Relaxed crystal structures

Ba2PtSn (Amm2), relaxed in r2SCAN:
{"group": "Amm2", "cell": {"a": 4.829, "b": 5.174, "c": 11.335}, "sites": [["Ba", "2a", 0, 0, 0.137], ["Ba", "2b", 0.5, 0, 0.8421], ["Pt", "2a", 0, 0, 0.4303], ["Sn", "2b", 0.5, 0, 0.5335]]}

Th2SnTe (Fm-3m), relaxed in r2SCAN:
{"group": "Fm-3m", "cell": {"a": 7.77}, "sites": [["Th", "8c", 0.25, 0.25, 0.25], ["Sn", "4a", 0, 0, 0], ["Te", "4b", 0.5, 0.5, 0.5]]}

Ba2PdSn (Amm2), relaxed in r2SCAN:
{"group": "Amm2", "cell": {"a": 4.885, "b": 5.201, "c": 11.405}, "sites": [["Ba", "2a", 0, 0, 0.137], ["Ba", "2b", 0.5, 0, 0.845], ["Pd", "2a", 0, 0, 0.4367], ["Sn", "2b", 0.5, 0, 0.5374]]}

PbSnBi2 (R-3m), relaxed in r2SCAN:
{"group": "R-3m", "cell": {"a": 4.497, "c": 22.336}, "sites": [["Sn", "3a", 0, 0, 0], ["Pb", "3b", 0, 0, 0.5], ["Bi", "6c", 0, 0, 0.2542]]}

SnBi (P-3m1), relaxed in r2SCAN:
{"group": "P-3m1", "cell": {"a": 4.561, "c": 8.253}, "sites": [["Sn", "2c", 0, 0, 0.1713], ["Bi", "2d", "1/3", "2/3", 0.3327]]}

LuPdAgSn (F-43m), relaxed in r2SCAN:
{"group": "F-43m", "cell": {"a": 6.767}, "sites": [["Sn", "4a", 0, 0, 0], ["Lu", "4b", 0.5, 0.5, 0.5], ["Pd", "4c", 0.25, 0.25, 0.25], ["Ag", "4d", 0.75, 0.75, 0.75]]}

Th2SnTe (R-3m), relaxed in r2SCAN:
{"group": "R-3m", "cell": {"a": 4.547, "c": 21.833}, "sites": [["Sn", "3a", 0, 0, 0], ["Te", "3b", 0, 0, 0.5], ["Th", "6c", 0, 0, 0.2534]]}

Th2SnPo (R-3m), relaxed in r2SCAN:
{"group": "R-3m", "cell": {"a": 4.582, "c": 22.456}, "sites": [["Sn", "3a", 0, 0, 0], ["Po", "3b", 0, 0, 0.5], ["Th", "6c", 0, 0, 0.2591]]}

AcThSnI (R3m), relaxed in r2SCAN:
{"group": "R3m", "cell": {"a": 4.74, "c": 22.518}, "sites": [["Sn", "3a", 0, 0, 0], ["Ac", "3a", 0, 0, 0.2539], ["I", "3a", 0, 0, 0.4884], ["Th", "3a", 0, 0, 0.7338]]}

Th2SnPo (Fd-3m), relaxed in r2SCAN:
{"group": "Fd-3m", "origin": 2, "cell": {"a": 12.966}, "sites": [["Sn", "16c", 0, 0, 0], ["Po", "16d", 0.5, 0.5, 0.5], ["Th", "32e", 0.2405, 0.2405, 0.2405]]}

Th2SnPo (P63/mmc), relaxed in r2SCAN:
{"group": "P6_3/mmc", "cell": {"a": 4.527, "c": 15.452}, "sites": [["Sn", "2a", 0, 0, 0], ["Po", "2d", "1/3", "2/3", 0.75], ["Th", "4f", "1/3", "2/3", 0.1103]]}

La2SnPo (P63/mmc), no spin, relaxed in r2SCAN:
{"group": "P6_3/mmc", "cell": {"a": 4.668, "c": 15.848}, "sites": [["Sn", "2a", 0, 0, 0], ["Po", "2d", "1/3", "2/3", 0.75], ["La", "4f", "1/3", "2/3", 0.1128]]}

La2SnPo (R-3m), no spin, relaxed in r2SCAN:
{"group": "R-3m", "cell": {"a": 4.691, "c": 23.204}, "sites": [["Sn", "3a", 0, 0, 0], ["Po", "3b", 0, 0, 0.5], ["La", "6c", 0, 0, 0.2564]]}

Th2SnPo (P-6m2), relaxed in r2SCAN:
{"group": "P-6m2", "cell": {"a": 4.572, "c": 7.734}, "sites": [["Th", "2g", 0, 0, 0.2361], ["Sn", "1c", "1/3", "2/3", 0], ["Po", "1f", "2/3", "1/3", 0.5]]}

Th2SnPo (R3m), relaxed in r2SCAN:
{"group": "R3m", "cell": {"a": 4.439, "c": 23.977}, "sites": [["Sn", "3a", 0, 0, 0], ["Po", "3a", 0, 0, 0.169], ["Th", "3a", 0, 0, 0.409], ["Th", "3a", 0, 0, 0.5942]]}
